Relaxed crystal structures

CdFe2Te4 (I-4), relaxed in r2SCAN:
{"group": "I-4", "cell": {"a": 6.194, "c": 11.645}, "sites": [["Cd", "2a", 0, 0, 0], ["Fe", "2b", 0, 0, 0.5], ["Fe", "2c", 0, 0.5, 0.25], ["Te", "8g", 0.2699, 0.2682, 0.1361]]}

CdFe2Te4 (I-4), relaxed in HSE06:
{"group": "I-4", "cell": {"a": 6.228, "c": 11.715}, "sites": [["Cd", "2a", 0, 0, 0], ["Fe", "2b", 0, 0, 0.5], ["Fe", "2c", 0, 0.5, 0.25], ["Te", "8g", 0.2693, 0.2659, 0.1359]]}

Fe4OTe5 (Pmc21), relaxed in r2SCAN:
{"group": "Pmc2_1", "cell": {"a": 11.969, "b": 7.145, "c": 6.88}, "sites": [["Fe", "4c", 0.1367, 0.3264, -0.0134], ["Fe", "4c", 0.3299, 0.8349, 0], ["Te", "4c", 0.1519, 0.33, 0.3726], ["Te", "4c", 0.3279, 0.8254, 0.3806], ["O", "2a", 0, 0.2524, 0.9304], ["Te", "2b", 0.5, 0.6641, 0.8889]]}

CdFe2OTe3 (Pmc21), relaxed in r2SCAN:
{"group": "Pmc2_1", "cell": {"a": 7.909, "b": 7.674, "c": 7.166}, "sites": [["Fe", "4c", 0.2056, 0.3377, 0], ["Te", "4c", 0.2236, 0.3538, 0.361], ["Cd", "2b", 0.5, 0.8273, 0.0098], ["Te", "2b", 0.5, 0.8165, 0.4044], ["O", "2a", 0, 0.2626, 0.9438]]}

CdCr2Te2 (P-4m2), relaxed in r2SCAN:
{"group": "P-4m2", "cell": {"a": 4.45, "c": 7.073}, "sites": [["Cr", "1a", 0, 0, 0], ["Cr", "1b", 0.5, 0.5, 0], ["Cd", "1d", 0, 0, 0.5], ["Te", "2g", 0, 0.5, 0.2384]]}

CdFe2Te4 (I-42m), relaxed in r2SCAN:
{"group": "I-42m", "cell": {"a": 5.999, "c": 12.141}, "sites": [["Cd", "2a", 0, 0, 0], ["Fe", "4d", 0, 0.5, 0.25], ["Te", "8i", 0.2767, 0.2767, 0.1301]]}

CdFe2Te4 (P21), relaxed in r2SCAN:
{"group": "P2_1", "cell": {"a": 7.351, "b": 8.631, "c": 7.083, "beta": 88.48}, "sites": [["Cd", "2a", 0.8474, 0.75, 0.6399], ["Fe", "2a", 0.8216, 0.2464, 0.877], ["Fe", "2a", 0.3231, -0.0055, 0.8718], ["Te", "2a", 0.645, 0.0229, 0.7263], ["Te", "2a", 0.6486, 0.4853, 0.7683], ["Te", "2a", 0.1548, 0.242, 0.7663], ["Te", "2a", 0.2092, 0.7318, 0.7612]]}

Cd4Fe6Te13 (I-43m), relaxed in r2SCAN:
{"group": "I-43m", "cell": {"a": 11.849}, "sites": [["Fe", "12d", 0.25, 0.5, 0], ["Te", "24g", 0.1185, 0.1185, 0.3778], ["Cd", "8c", 0.1408, 0.1408, 0.1408], ["Te", "2a", 0, 0, 0]]}

CdFe2Te4 (Pmn21), relaxed in r2SCAN:
{"group": "Pmn2_1", "cell": {"a": 8.424, "b": 7.414, "c": 7.048}, "sites": [["Fe", "4b", 0.2511, 0.3371, 0], ["Cd", "2a", 0, 0.8322, 0.007], ["Te", "4b", 0.2247, 0.3437, 0.363], ["Te", "2a", 0, 0.8485, 0.41], ["Te", "2a", 0, 0.1889, 0.857]]}

CdFe2Te4 (Pc), relaxed in r2SCAN:
{"group": "Pn", "cell": {"a": 8.645, "b": 7.292, "c": 7.058, "beta": 90.01}, "sites": [["Fe", "2a", 0.125, 0.8224, 0], ["Fe", "2a", 0.3746, 0.3272, -0.0027], ["Cd", "2a", 0.6232, 0.8387, 0.0022], ["Te", "2a", 0.1306, 0.796, 0.3635], ["Te", "2a", 0.3903, 0.3465, 0.3608], ["Te", "2a", 0.6219, 0.8381, 0.4052], ["Te", "2a", 0.8586, 0.3473, 0.3562]]}
